Relaxed structures from a DFT study of a stack of nitrided SiO2 on Si0.75Ge0.25(110) strained to Si

They can include metastable forms and reference structures, such as a clean host or a free molecule. Learned potentials proposed many of the starting structures, and made any amorphous part.

A periodic cell (Ge24H4N8O68Si131), relaxed in r2SCAN:
235
Lattice="10.8886 0 0 0 11.5491 0 -0.7137 -0.4219 31.6983" pbc="T T T"
Si 1.349 7.775 0.511
Si 2.523 5.642 0.675
Si 7.764 1.774 0.863
Si 7.961 5.513 0.922
Si 6.688 7.491 0.898
Si 2.814 9.543 0.876
Si 6.548 11.345 0.921
Si 7.959 9.454 1.014
Si 1.24 11.349 0.983
Si 2.341 1.886 1.075
Si 6.515 3.698 1.142
Si 1.07 3.857 1.095
Ge 10.794 7.607 2.608
Si 9.315 1.781 2.714
Si 3.78 5.723 2.737
Si 9.316 5.697 2.825
Si 3.786 1.745 2.933
Si 10.595 3.757 2.945
Ge 5.307 7.536 2.858
Si 3.958 9.5 2.889
Si 9.344 9.512 2.89
Si 5.226 11.429 2.872
Si 10.716 11.416 2.883
Ge 5.1 3.743 2.995
Si 7.949 1.807 4.678
Si 2.496 5.675 4.718
Si 1.132 7.569 4.719
Si 1.143 3.757 4.799
Si 6.623 3.752 4.83
Si 7.984 5.682 4.782
Ge 2.519 9.495 4.798
Ge 7.97 9.503 4.841
Si 1.093 11.408 4.849
Si 6.587 11.458 4.785
Ge 2.467 1.785 4.885
Si 6.603 7.553 4.851
Ge 9.282 1.788 6.687
Si 3.885 5.658 6.658
Si 9.323 5.695 6.714
Si 10.683 7.599 6.69
Ge 3.91 1.814 6.832
Si 5.284 3.763 6.756
Ge 10.7 3.759 6.764
Si 5.234 7.582 6.755
Si 3.898 9.508 6.762
Si 9.315 9.495 6.807
Si 5.28 11.41 6.758
Si 10.66 11.396 6.765
Ge 2.524 5.664 8.64
Si 1.141 7.61 8.641
Si 7.945 1.799 8.681
Si 1.157 3.713 8.728
Si 6.598 3.718 8.687
Ge 7.958 5.673 8.672
Si 6.568 7.609 8.703
Si 2.541 9.489 8.687
Si 7.963 9.503 8.732
Ge 1.151 11.429 8.713
Si 6.612 11.421 8.702
Si 2.522 1.825 8.772
Si 9.306 1.796 10.616
Si -0.186 3.688 10.646
Ge 5.233 3.738 10.642
Si 3.883 5.694 10.601
Si -0.168 7.633 10.618
Si 5.236 7.596 10.64
Si 3.846 9.475 10.646
Si -0.22 -0.118 10.672
Ge 5.227 -0.129 10.675
Si 3.838 1.808 10.706
Ge 9.368 5.668 10.657
Si 9.322 9.513 10.659
Si 7.945 1.795 12.542
Ge 2.489 5.674 12.533
Si 1.17 -0.125 12.579
Si 1.146 3.693 12.578
Si 6.598 3.695 12.59
Ge 7.939 5.667 12.637
Si 1.123 7.633 12.589
Si 6.552 7.602 12.586
Si 2.53 9.516 12.595
Ge 7.967 9.512 12.643
Si 6.585 -0.094 12.659
Si 2.526 1.785 12.659
Ge 9.285 1.803 14.511
Si -0.237 3.748 14.466
Si 5.234 3.67 14.488
Ge 3.929 5.657 14.497
Si -0.217 7.598 14.538
Si 5.26 7.645 14.533
Si 3.899 9.558 14.526
Ge -0.173 -0.15 14.551
Si 5.291 -0.116 14.647
Si 3.865 1.766 14.623
Si 9.338 5.672 14.572
Si 9.315 9.494 14.629
Si 1.105 3.729 16.354
Si 6.537 3.695 16.406
Si 2.498 5.599 16.38
Ge 1.273 7.621 16.413
Si 6.664 7.666 16.424
Si 2.423 1.818 16.517
Ge 7.931 1.79 16.54
Ge 7.91 5.646 16.508
Si 2.585 9.595 16.464
Si 1.106 -0.131 16.564
Si 8.075 9.519 16.64
Si 6.587 -0.196 16.675
Si 3.921 5.647 18.19
Si 5.222 7.57 18.221
Si 5.213 3.725 18.31
Si -0.157 3.782 18.301
Si 9.432 5.707 18.323
Si -0.013 7.514 18.379
Si -0.248 -0.068 18.54
Si 3.745 1.792 18.451
Si 9.346 1.877 18.454
Si 3.803 9.388 18.468
Si 5.077 -0.099 18.56
Si 9.477 9.39 18.611
O 0.966 3.985 19.511
O 6.336 4.015 19.522
H 8.487 1.94 19.67
O 3.195 5.857 19.655
O 5.972 7.455 19.682
O 2.742 8.914 19.657
O 0.733 0.222 19.831
O 9.053 5.942 19.938
N 0.649 7.101 19.987
O 8.622 9.048 19.988
O 5.634 0.416 20.083
N 3.163 1.427 20.116
Si 1.666 1.053 20.85
Si 1.851 8.08 20.753
Si 4.622 1.298 21.05
Si 10.283 6.347 20.962
Si 1.055 3.92 21.137
Si 6.006 4.05 21.119
O 4.964 2.852 21.339
Si 3.446 5.692 21.25
Si 5.922 7.145 21.264
O 0.891 2.346 21.485
N 5.192 5.558 21.538
Si 8.546 8.47 21.51
O 1.11 9.251 21.605
O 2.518 4.426 21.663
N -0.219 4.885 21.809
O 7.426 7.331 21.752
O 7.345 3.581 21.921
N 2.821 7.172 21.914
O 9.84 7.58 21.931
O 2.013 0.127 22.115
O 5.139 8.312 22.081
O 8.302 9.772 22.412
O 4.675 0.658 22.525
O 8.244 0.917 22.545
Si 1.715 10.232 22.732
Si 7.811 2.439 23.005
Si 3.81 8.138 22.992
O 3.086 9.555 23.268
Si 10.018 4.509 23.375
Si 8.048 11.041 23.355
O 9.186 3.106 23.578
Si 5.515 0.771 23.906
O 6.481 2.121 23.944
O 8.995 5.665 23.857
O 0.668 10.429 23.912
O 6.539 11.058 23.959
O 0.49 4.478 24.269
O 4.241 7.574 24.452
O 9.06 10.881 24.596
O 6.76 6.855 24.722
O 4.415 0.689 25.103
Si -0.331 10.636 25.133
Si 8.171 6.173 25.16
Si 5.342 6.987 25.491
Si 0.935 5.199 25.639
O 0.801 6.834 25.598
O 4.834 5.527 25.909
O 9.056 7.32 25.874
O 0.063 0.418 25.969
O 2.402 4.651 26.055
H 7.891 5.053 26.066
O -0.196 9.32 26.077
Si -0.356 7.733 26.357
Si 4.139 -0.065 26.511
O 4.96 10.114 26.501
O -0.231 4.773 26.683
Si 3.84 4.692 26.836
O 5.561 7.743 26.921
O 2.61 11.079 26.92
O 4.648 3.296 27.047
Si -0.427 0.814 27.458
O 8.974 0.173 27.602
Si 5.625 9.189 27.635
O 4.739 0.815 27.718
O -0.437 2.396 27.702
O 7.147 9.694 27.848
O -0.254 7.45 27.949
Si -0.175 3.945 28.053
Si 4.848 2.299 28.312
O 3.593 5.331 28.311
Si 1.9 10.746 28.355
O 0.617 0.157 28.517
O 1.498 9.2 28.608
Si 8.21 10.67 28.563
O 1.281 4.175 28.691
O 9.622 4.552 29.081
O 4.815 9.232 29.069
O 6.204 2.291 29.196
Si 0.709 7.885 29.167
O 9.35 9.732 29.221
O 3.635 2.699 29.285
Si 2.334 5.225 29.337
O 1.783 6.726 29.461
O 2.968 11.063 29.548
O 7.447 -0.007 29.689
O 8.609 2.393 29.976
Si 7.267 1.529 30.185
Si 4.007 10.02 30.255
Si 9.142 3.84 30.449
H 2.702 0.977 30.73
N -0.097 8.033 30.697
Si 3.431 3.099 30.838
Si 9.679 9.347 30.751
N 2.653 4.649 30.922
O 8.091 4.801 31.213
O 4.983 10.901 31.19
O 3.132 9.074 31.251
N 2.618 1.734 31.404
O -0.498 3.501 31.392
H 5.074 7.107 31.408
O 8.289 8.938 31.442
O 4.881 3.341 31.489
O -0.566 10.667 31.455

A periodic cell (Ge24H4N8O68Si131), relaxed in HSE06:
235
Lattice="10.8886 0 0 0 11.5491 0 -0.7137 -0.4219 31.6983" pbc="T T T"
Si 1.353 7.778 0.524
Si 2.518 5.645 0.686
Si 7.753 1.77 0.874
Si 7.964 5.511 0.931
Si 6.698 7.491 0.915
Si 2.817 9.543 0.893
Si 6.548 11.334 0.938
Si 7.968 9.451 1.039
Si 1.248 11.351 1.006
Si 2.346 1.89 1.08
Si 1.069 3.858 1.105
Si 6.514 3.698 1.157
Ge 10.8 7.606 2.619
Si 9.312 1.78 2.719
Si 3.777 5.725 2.745
Si 9.319 5.696 2.833
Si 3.789 1.746 2.937
Ge 5.311 7.534 2.87
Si 3.962 9.498 2.903
Si 9.353 9.512 2.909
Si 5.226 11.429 2.884
Si 10.717 11.42 2.897
Ge 5.1 3.747 3.013
Si 10.593 3.755 2.955
Si 7.95 1.807 4.681
Si 2.498 5.675 4.725
Si 1.133 7.567 4.729
Si 1.145 3.758 4.804
Si 6.629 3.753 4.841
Si 7.988 5.682 4.789
Ge 2.518 9.495 4.806
Si 6.588 11.46 4.793
Ge 2.469 1.784 4.889
Si 6.605 7.551 4.862
Ge 7.97 9.503 4.852
Si 1.093 11.409 4.859
Ge 9.283 1.787 6.688
Si 3.889 5.656 6.66
Si 9.326 5.697 6.716
Si 10.684 7.6 6.695
Ge 3.915 1.815 6.836
Si 5.289 3.765 6.762
Ge 10.701 3.759 6.769
Si 5.235 7.581 6.761
Si 3.902 9.508 6.768
Si 9.317 9.494 6.815
Si 5.283 11.409 6.763
Si 10.659 11.394 6.772
Ge 2.525 5.664 8.639
Si 1.143 7.611 8.641
Si 7.945 1.798 8.682
Si 1.16 3.712 8.732
Si 6.601 3.717 8.69
Ge 7.959 5.674 8.673
Si 6.569 7.611 8.706
Si 2.544 9.487 8.688
Si 7.964 9.503 8.735
Ge 1.155 11.429 8.716
Si 6.615 11.42 8.704
Si 2.524 1.826 8.774
Si 9.307 1.795 10.612
Si -0.185 3.685 10.646
Ge 5.232 3.738 10.642
Si 3.884 5.697 10.598
Si -0.165 7.637 10.616
Si 5.237 7.597 10.639
Si 3.846 9.472 10.645
Si -0.22 -0.118 10.672
Ge 5.226 -0.129 10.674
Si 3.837 1.809 10.706
Ge 9.373 5.668 10.656
Si 9.324 9.513 10.658
Si 7.946 1.796 12.533
Ge 2.487 5.676 12.528
Si 1.172 -0.125 12.574
Si 1.148 3.691 12.575
Si 6.6 3.694 12.588
Ge 7.94 5.667 12.634
Si 1.122 7.637 12.586
Si 6.552 7.602 12.582
Si 2.529 9.516 12.59
Ge 7.966 9.513 12.639
Si 6.585 -0.092 12.656
Si 2.526 1.785 12.656
Ge -0.172 -0.15 14.545
Ge 9.286 1.803 14.5
Si -0.235 3.748 14.461
Si 5.235 3.668 14.482
Ge 3.932 5.657 14.489
Si -0.219 7.6 14.532
Si 5.26 7.649 14.526
Si 3.9 9.56 14.515
Si 5.291 -0.116 14.641
Si 3.867 1.765 14.616
Si 9.341 5.672 14.567
Si 9.314 9.494 14.623
Si 1.109 3.728 16.347
Si 6.534 3.695 16.399
Si 2.497 5.598 16.368
Ge 1.276 7.624 16.402
Si 6.665 7.67 16.412
Si 2.586 9.6 16.449
Si 2.426 1.818 16.506
Ge 7.927 1.788 16.524
Ge 7.909 5.647 16.499
Si 1.111 -0.128 16.555
Si 8.073 9.522 16.629
Si 6.582 -0.198 16.668
Si 3.92 5.645 18.177
Si 5.216 7.569 18.202
Si 5.207 3.719 18.299
Si -0.159 3.784 18.288
Si 9.441 5.713 18.31
Si 3.743 1.787 18.442
Si 9.346 1.878 18.431
Si -0.01 7.52 18.371
Si -0.245 -0.06 18.526
Si 3.799 9.387 18.45
Si 5.07 -0.102 18.551
Si 9.479 9.396 18.593
O 0.944 3.986 19.51
O 6.327 4.007 19.508
H 8.493 1.936 19.649
O 3.195 5.858 19.638
O 2.739 8.914 19.636
O 5.958 7.459 19.663
O 0.719 0.241 19.822
O 9.068 5.938 19.922
N 0.651 7.108 19.976
O 8.624 9.059 19.966
O 5.621 0.408 20.072
N 3.158 1.419 20.101
Si 1.858 8.083 20.738
Si 1.661 1.059 20.841
Si 4.615 1.296 21.038
Si 10.285 6.354 20.95
Si 1.05 3.929 21.132
Si 5.995 4.045 21.102
Si 3.446 5.697 21.231
Si 5.919 7.144 21.241
O 4.95 2.851 21.315
O 0.901 2.355 21.481
N 5.19 5.557 21.515
Si 8.541 8.479 21.484
O 2.512 4.44 21.649
O 1.12 9.251 21.595
O 7.423 7.338 21.719
N -0.218 4.899 21.81
O 7.327 3.572 21.908
N 2.83 7.178 21.895
O 9.832 7.59 21.907
O 2.005 0.128 22.101
O 5.144 8.307 22.065
O 8.292 9.781 22.381
O 4.679 0.669 22.518
O 8.245 0.925 22.533
Si 1.722 10.232 22.72
Si 7.806 2.442 22.994
Si 3.817 8.141 22.974
O 3.096 9.557 23.243
Si 8.052 11.044 23.332
Si 10.012 4.519 23.372
O 9.176 3.118 23.559
Si 5.52 0.772 23.897
O 6.484 2.12 23.938
O 8.989 5.669 23.86
O 0.689 10.421 23.91
O 6.548 11.064 23.942
O 0.475 4.478 24.275
O 4.249 7.59 24.437
O 9.074 10.873 24.561
O 6.755 6.847 24.74
O 4.428 0.681 25.098
Si -0.327 10.62 25.116
Si 8.163 6.159 25.168
Si 5.333 7.001 25.491
O 0.791 6.812 25.624
Si 0.924 5.179 25.651
O 4.798 5.555 25.912
O 9.049 7.292 25.898
O 0.06 0.395 25.966
O -0.208 9.298 26.048
O 2.39 4.633 26.062
H 7.883 5.026 26.058
Si -0.366 7.72 26.366
Si 4.152 -0.054 26.516
O 5.009 10.151 26.535
O -0.234 4.74 26.695
Si 3.824 4.708 26.845
O 5.547 7.761 26.917
O 2.634 11.052 26.923
O 4.663 3.335 27.068
Si -0.419 0.789 27.457
O 8.986 0.145 27.608
O 4.709 0.857 27.712
O -0.434 2.368 27.715
Si 5.635 9.19 27.656
O 7.161 9.666 27.89
O -0.266 7.469 27.961
Si -0.178 3.917 28.065
Si 4.847 2.328 28.322
O 3.562 5.348 28.313
Si 1.919 10.728 28.356
O 0.636 0.137 28.504
O 1.51 9.187 28.617
Si 8.217 10.662 28.584
O 1.272 4.159 28.709
O 9.618 4.529 29.086
O 4.817 9.221 29.083
O 6.199 2.292 29.207
Si 0.701 7.887 29.18
O 3.641 2.73 29.299
Si 2.316 5.218 29.349
O 9.356 9.74 29.256
O 1.749 6.71 29.479
O 2.979 11.051 29.553
O 7.449 0.003 29.689
O 8.597 2.396 30.008
Si 7.259 1.53 30.196
Si 4.01 10.008 30.268
Si 9.138 3.841 30.464
H 2.695 0.988 30.727
N -0.091 8.039 30.717
Si 9.686 9.35 30.782
Si 3.428 3.11 30.853
N 2.646 4.655 30.936
O 8.092 4.81 31.223
O 4.991 10.877 31.207
O 3.13 9.076 31.267
N 2.614 1.74 31.404
O -0.507 3.509 31.411
H 5.092 7.117 31.422
O 4.871 3.346 31.515
O 8.3 8.94 31.473
O -0.558 10.666 31.485
